Relaxed structures from a DFT study of Te on N's site at the prismatic stacking fault on (11-20) in AlN (P63mc)

They can include metastable forms and reference structures, such as a clean host or a free molecule. Learned potentials proposed many of the starting structures, and made any amorphous part.

A guest at one site (Al120N119Te, charge +1), relaxed in r2SCAN:
240
Lattice="9.9579 0 0 0 10.7633 0 -2.4895 0 23.4933" pbc="T T T"
Al 0.009 0.891 0.718
Te 3.214 0.9 0.718
Al 5.693 0.891 0.718
N 7.981 0.893 0.718
N 0.6 4.475 0.718
Al 2.498 4.466 0.718
N 5.552 4.459 0.718
Al 7.454 4.492 0.718
Al 0.004 6.273 0.718
N 3.077 6.26 0.718
Al 4.98 6.262 0.718
N 8.06 6.281 0.718
Al 2.321 9.434 0.718
N 0.481 9.794 0.718
N 5.707 9.778 0.718
Al 7.583 9.755 0.718
N 0.481 1.816 2.333
N 5.708 1.824 2.347
Al -0.022 3.643 2.29
Al 5 3.58 2.301
N 8.068 3.639 2.284
N 0.601 7.146 2.285
Al 2.502 7.091 2.323
N 5.57 7.148 2.28
Al 7.464 7.149 2.291
Al -0.02 8.926 2.331
N 3.079 8.872 2.314
Al 4.999 8.948 2.269
N 8.069 8.935 2.321
Al 7.582 1.84 2.37
N 3.077 3.663 2.351
Al 2.318 1.999 2.658
N 8.063 6.278 3.848
N 0.604 9.857 3.84
N 5.554 9.863 3.825
Al -0.021 0.867 3.901
N 3.081 0.911 3.944
Al 5.001 0.907 3.851
N 8.069 0.873 3.886
N 0.602 4.485 3.855
Al 2.501 4.537 3.912
N 5.574 4.484 3.852
Al 7.466 4.495 3.86
Al -0.001 6.275 3.859
N 3.099 6.287 3.888
Al 4.994 6.277 3.856
Al 2.502 9.859 3.85
Al 7.456 9.853 3.855
N 0.604 1.791 5.415
N 5.574 1.791 5.412
Al 7.467 1.795 5.425
Al 0.004 3.584 5.411
N 3.086 3.589 5.424
Al 4.99 3.585 5.411
N 8.065 3.585 5.396
N 0.598 7.175 5.398
Al 2.497 7.194 5.423
N 5.579 7.179 5.398
Al 7.476 7.18 5.406
Al 0.007 8.964 5.409
N 3.086 8.981 5.406
Al 4.983 8.969 5.4
N 8.065 8.972 5.399
Al 2.503 1.796 5.498
N 8.068 6.285 6.946
N 0.599 9.861 6.949
N 5.579 9.859 6.945
Al 0.004 0.885 6.969
N 3.096 0.897 7.002
Al 4.991 0.884 6.966
N 8.068 0.903 6.96
N 0.599 4.479 6.951
Al 2.496 4.504 6.972
N 5.579 4.481 6.951
Al 7.476 4.496 6.952
Al 0.006 6.269 6.953
N 3.09 6.291 6.957
Al 4.988 6.272 6.952
Al 2.498 9.877 6.964
Al 7.475 9.875 6.954
N 0.61 1.79 8.503
Al 2.5 1.822 8.536
N 5.591 1.79 8.503
Al 7.479 1.819 8.514
Al 0.009 3.568 8.509
N 3.1 3.598 8.505
Al 4.991 3.568 8.509
N 8.078 3.597 8.494
N 0.61 7.169 8.493
Al 2.5 7.201 8.513
N 5.59 7.169 8.494
Al 7.479 7.198 8.504
Al 0.01 8.946 8.507
Al 4.99 8.947 8.505
N 3.1 8.976 8.501
N 8.078 8.976 8.494
Al 0.018 0.893 10.023
Al 5 0.895 10.025
N 3.107 0.96 10.034
N 8.083 0.958 10.02
N 0.615 4.426 10.017
N 5.594 4.426 10.018
Al 2.509 4.493 10.026
Al 7.488 4.491 10.019
Al 0.019 6.278 10.019
N 3.105 6.344 10.022
Al 4.999 6.278 10.02
N 8.083 6.343 10.016
N 0.615 9.804 10.016
N 5.593 9.805 10.016
Al 2.51 9.87 10.024
Al 7.487 9.869 10.019
Al 2.509 0.891 11.825
Al 7.488 0.892 11.818
N 0.616 0.957 11.814
N 5.596 0.957 11.818
N 3.105 4.426 11.819
N 8.084 4.425 11.815
Al 0.02 4.491 11.816
Al 4.999 4.491 11.818
N 0.615 6.343 11.815
Al 2.51 6.279 11.821
N 5.594 6.344 11.817
Al 7.488 6.278 11.817
N 3.105 9.801 11.82
N 8.084 9.802 11.815
Al 0.02 9.868 11.817
Al 4.999 9.868 11.819
Al 0.012 1.818 13.321
N 3.103 1.789 13.338
Al 4.992 1.818 13.329
N 8.08 1.789 13.334
N 0.612 3.596 13.333
Al 2.503 3.566 13.33
N 5.591 3.596 13.337
Al 7.481 3.566 13.328
Al 0.012 7.199 13.328
N 3.102 7.169 13.341
Al 4.992 7.199 13.332
N 8.08 7.169 13.338
Al 2.502 8.945 13.334
Al 7.481 8.946 13.33
N 0.612 8.975 13.336
N 5.591 8.976 13.339
N 0.605 0.902 14.865
Al 2.501 0.886 14.879
N 5.582 0.903 14.879
Al 7.478 0.886 14.875
Al 0.01 4.498 14.874
N 3.093 4.48 14.882
Al 4.989 4.497 14.882
N 8.071 4.48 14.88
N 0.604 6.285 14.879
Al 2.501 6.268 14.884
N 5.582 6.285 14.884
Al 7.478 6.269 14.881
Al 0.011 9.877 14.877
N 3.093 9.86 14.885
Al 4.989 9.877 14.882
N 8.072 9.861 14.882
Al 0.01 1.8 16.396
N 3.094 1.795 16.424
Al 4.99 1.798 16.419
N 8.07 1.795 16.421
N 0.602 3.59 16.419
Al 2.502 3.586 16.424
N 5.581 3.59 16.431
Al 7.478 3.586 16.422
Al 0.011 7.18 16.419
N 3.092 7.175 16.432
Al 4.99 7.178 16.428
N 8.07 7.174 16.43
N 0.602 8.968 16.424
Al 2.501 8.965 16.428
N 5.581 8.969 16.431
Al 7.479 8.965 16.424
N 0.607 0.888 17.928
Al 2.503 0.892 17.962
N 5.578 0.895 17.97
Al 7.473 0.893 17.957
N -1.89 4.486 17.978
Al 0.008 4.494 17.955
N 3.09 4.487 17.98
Al 4.988 4.486 17.974
N 0.6 6.282 17.973
Al 2.5 6.28 17.976
N 5.579 6.277 17.984
Al 7.476 6.277 17.973
N -1.89 9.867 17.98
Al 0.01 9.866 17.963
N 3.09 9.865 17.986
Al 4.987 9.865 17.973
Al 0.013 1.793 19.431
N -1.885 1.793 19.515
N 3.084 1.792 19.519
Al 4.978 1.792 19.504
N 0.596 3.585 19.507
Al 2.5 3.586 19.518
N 5.576 3.582 19.535
Al 7.473 3.586 19.517
N -1.892 7.176 19.532
Al 0.008 7.192 19.507
N 3.09 7.18 19.533
Al 4.986 7.177 19.524
N 0.597 8.977 19.524
Al 2.493 8.97 19.53
N 5.575 8.969 19.531
Al 7.475 8.966 19.52
N 0.592 0.909 20.985
N 5.579 0.872 21.044
Al 7.447 0.867 21.028
Al 0.011 4.536 21.017
N 0.609 6.286 21.042
Al 2.512 0.907 21.079
N -1.887 4.486 21.074
N 3.084 4.484 21.078
Al 4.976 4.494 21.069
Al 2.504 6.277 21.074
N 5.573 6.277 21.081
Al 7.468 6.276 21.07
N -1.886 9.857 21.089
Al 0.012 9.857 21.079
N 3.065 9.864 21.104
Al 4.966 9.852 21.074
Al -0.172 1.998 22.271
N -2.009 1.816 22.596
N 3.218 1.824 22.583
Al 5.092 1.839 22.559
Al 2.51 3.58 22.628
N 5.579 3.638 22.645
Al 7.447 3.643 22.639
N 0.588 3.663 22.579
N -1.889 7.146 22.644
Al 0.013 7.09 22.606
N 3.08 7.148 22.65
Al 4.975 7.148 22.638
N 0.589 8.872 22.615
N 5.58 8.935 22.609
Al 7.448 8.926 22.598
Al 2.51 8.948 22.66

A guest at one site (Al120N119Te, charge +1), relaxed in r2SCAN:
240
Lattice="9.9579 0 0 0 10.7633 0 -2.4895 0 23.4933" pbc="T T T"
Al 4.999 0.876 0.716
Al -0.021 6.334 0.737
Al 5 6.271 0.748
N 8.068 6.329 0.73
N 0.601 9.836 0.732
N 5.57 9.838 0.726
Al 7.465 9.839 0.738
N 3.079 0.799 0.761
Al -0.02 0.854 0.778
N 8.069 0.862 0.767
N 0.481 4.506 0.779
N 5.708 4.515 0.793
Al 7.582 4.53 0.817
N 3.078 6.353 0.797
Al 2.502 9.781 0.77
Al 2.318 4.689 1.105
N 0.604 1.784 2.287
Al 2.502 1.785 2.296
N 5.554 1.791 2.272
Al 7.456 1.78 2.301
Al -0.021 3.558 2.347
Al 5.002 3.598 2.297
N 8.069 3.563 2.332
N 0.602 7.176 2.302
N 5.574 7.175 2.299
Al 7.466 7.185 2.306
Al -0.001 8.966 2.305
N 3.099 8.977 2.334
Al 4.994 8.968 2.302
N 8.063 8.968 2.295
N 3.082 3.6 2.391
Al 2.501 7.227 2.359
Al 4.983 0.897 3.847
N 8.065 0.897 3.844
N 8.066 6.274 3.841
N 0.598 9.867 3.844
N 5.58 9.871 3.843
Al 0.007 0.893 3.856
N 3.086 0.906 3.851
N 0.604 4.483 3.86
Al 2.503 4.484 3.945
N 5.574 4.482 3.857
Al 7.467 4.484 3.872
Al 0.005 6.276 3.858
N 3.086 6.277 3.869
Al 4.99 6.277 3.858
Al 2.497 9.883 3.87
Al 7.476 9.869 3.852
N 0.6 1.793 5.397
Al 2.5 1.796 5.413
N 5.58 1.791 5.393
Al 7.477 1.795 5.403
Al 0.006 3.583 5.417
N 3.097 3.581 5.45
Al 4.993 3.582 5.415
N 8.068 3.588 5.407
N 0.599 7.175 5.398
Al 2.498 7.186 5.42
N 5.58 7.176 5.398
Al 7.478 7.179 5.401
Al 0.008 8.967 5.402
N 3.09 8.975 5.404
Al 4.99 8.969 5.4
N 8.069 8.97 5.394
Al 0.009 0.886 6.948
Al 4.989 0.886 6.946
N 8.071 0.903 6.945
Al 0.008 6.27 6.95
N 8.07 6.286 6.944
N 0.602 9.861 6.944
N 5.582 9.86 6.944
Al 7.478 9.877 6.946
N 3.092 0.901 6.951
N 0.602 4.481 6.953
Al 2.499 4.498 6.978
N 5.584 4.481 6.953
Al 7.478 4.497 6.955
N 3.092 6.287 6.955
Al 4.99 6.27 6.95
Al 2.499 9.878 6.954
N 0.612 1.787 8.49
Al 2.503 1.816 8.505
N 5.591 1.787 8.49
Al 7.48 1.816 8.499
Al 0.011 3.564 8.504
N 3.103 3.593 8.507
Al 4.993 3.565 8.505
N 8.08 3.594 8.494
N 0.612 7.171 8.49
Al 2.502 7.202 8.506
N 5.591 7.17 8.491
Al 7.48 7.2 8.499
Al 0.012 8.948 8.498
Al 4.992 8.948 8.499
N 3.102 8.978 8.494
N 8.08 8.978 8.488
Al 0.02 0.893 10.011
Al 5 0.893 10.012
N 3.106 0.958 10.015
N 8.084 0.959 10.011
N 0.616 4.426 10.01
N 5.596 4.425 10.014
Al 2.51 4.49 10.021
Al 7.488 4.49 10.012
Al 0.02 6.279 10.01
N 3.106 6.343 10.016
Al 5 6.278 10.013
N 8.084 6.343 10.01
N 0.616 9.804 10.01
N 5.595 9.805 10.012
Al 2.51 9.87 10.015
Al 7.489 9.87 10.011
Al 2.51 0.893 11.812
Al 7.489 0.893 11.809
N 0.616 0.958 11.808
N 5.595 0.959 11.811
N 3.107 4.427 11.813
N 8.084 4.425 11.808
Al 0.019 4.49 11.802
Al 5 4.49 11.81
N 0.616 6.343 11.807
Al 2.51 6.279 11.812
N 5.595 6.343 11.812
Al 7.489 6.278 11.809
N 3.106 9.805 11.813
N 8.084 9.805 11.81
Al 0.02 9.87 11.808
Al 5 9.87 11.811
Al 0.013 1.816 13.318
N 3.101 1.787 13.334
Al 4.991 1.816 13.323
N 8.08 1.787 13.332
N 0.613 3.593 13.315
Al 2.503 3.565 13.32
N 5.591 3.594 13.329
Al 7.479 3.564 13.317
Al 0.012 7.202 13.316
N 3.102 7.171 13.334
Al 4.992 7.201 13.324
N 8.08 7.171 13.331
Al 2.503 8.948 13.325
Al 7.48 8.948 13.323
N 0.612 8.978 13.329
N 5.591 8.978 13.334
Al 0.009 4.498 14.845
N 0.603 0.901 14.872
Al 2.5 0.886 14.877
N 5.581 0.903 14.878
Al 7.477 0.886 14.873
N 3.094 4.481 14.871
Al 4.989 4.497 14.868
N 8.07 4.481 14.869
N 0.602 6.287 14.867
Al 2.501 6.27 14.873
N 5.581 6.286 14.878
Al 7.477 6.27 14.871
Al 0.01 9.878 14.868
N 3.093 9.861 14.88
Al 4.989 9.877 14.877
N 8.07 9.86 14.878
Al 0.01 1.795 16.41
N 3.09 1.791 16.43
Al 4.988 1.795 16.42
N 8.068 1.793 16.425
N 0.607 3.581 16.373
Al 2.504 3.582 16.408
N 5.579 3.588 16.415
Al 7.474 3.583 16.404
Al 0.008 7.186 16.402
N 3.09 7.176 16.425
Al 4.989 7.179 16.421
N 8.068 7.175 16.423
N 0.601 8.975 16.418
Al 2.501 8.969 16.423
N 5.579 8.97 16.429
Al 7.477 8.967 16.42
Al 0.014 4.484 17.877
N 0.597 0.906 17.971
Al 2.493 0.897 17.976
N 5.575 0.897 17.978
Al 7.475 0.893 17.966
N -1.885 4.483 17.962
N 3.085 4.483 17.966
Al 4.978 4.484 17.951
N 0.596 6.277 17.954
Al 2.5 6.277 17.965
N 5.576 6.274 17.982
Al 7.473 6.276 17.964
N -1.892 9.867 17.979
Al 0.008 9.883 17.953
N 3.09 9.871 17.98
Al 4.986 9.869 17.97
N 0.592 3.6 19.432
N -1.886 1.784 19.535
Al 0.013 1.785 19.526
Al 4.967 1.78 19.521
Al 2.512 3.598 19.526
N 5.58 3.563 19.49
Al 7.447 3.558 19.475
N -1.887 7.176 19.521
Al 0.012 7.227 19.464
N 3.084 7.175 19.524
Al 4.977 7.185 19.516
N 0.61 8.977 19.488
Al 2.505 8.968 19.521
N 5.574 8.968 19.527
Al 7.468 8.966 19.517
N 3.065 1.791 19.551
Al -0.171 4.689 20.718
Al 7.449 0.854 21.044
N -2.008 4.506 21.043
N 3.219 4.515 21.029
Al 5.093 4.53 21.006
N 0.588 6.354 21.025
N 0.59 0.799 21.062
Al 2.51 0.876 21.107
N 5.58 0.862 21.055
Al 2.51 6.271 21.075
N 5.579 6.329 21.092
Al 7.447 6.334 21.085
N -1.888 9.836 21.091
Al 0.013 9.781 21.053
N 3.08 9.838 21.096
Al 4.975 9.839 21.085
Al -0.168 1.361 22.658
N -2.008 1.721 22.658
N 3.218 1.705 22.658
Al 5.094 1.682 22.658
Te 0.724 3.59 22.658
Al 3.203 3.582 22.658
N 5.492 3.584 22.658
Al 7.478 3.582 22.658
N 3.063 7.15 22.658
N -1.889 7.165 22.658
Al 0.009 7.156 22.658
Al 4.965 7.183 22.658
N 0.588 8.95 22.658
Al 2.491 8.952 22.658
N 5.57 8.972 22.658
Al 7.472 8.963 22.658
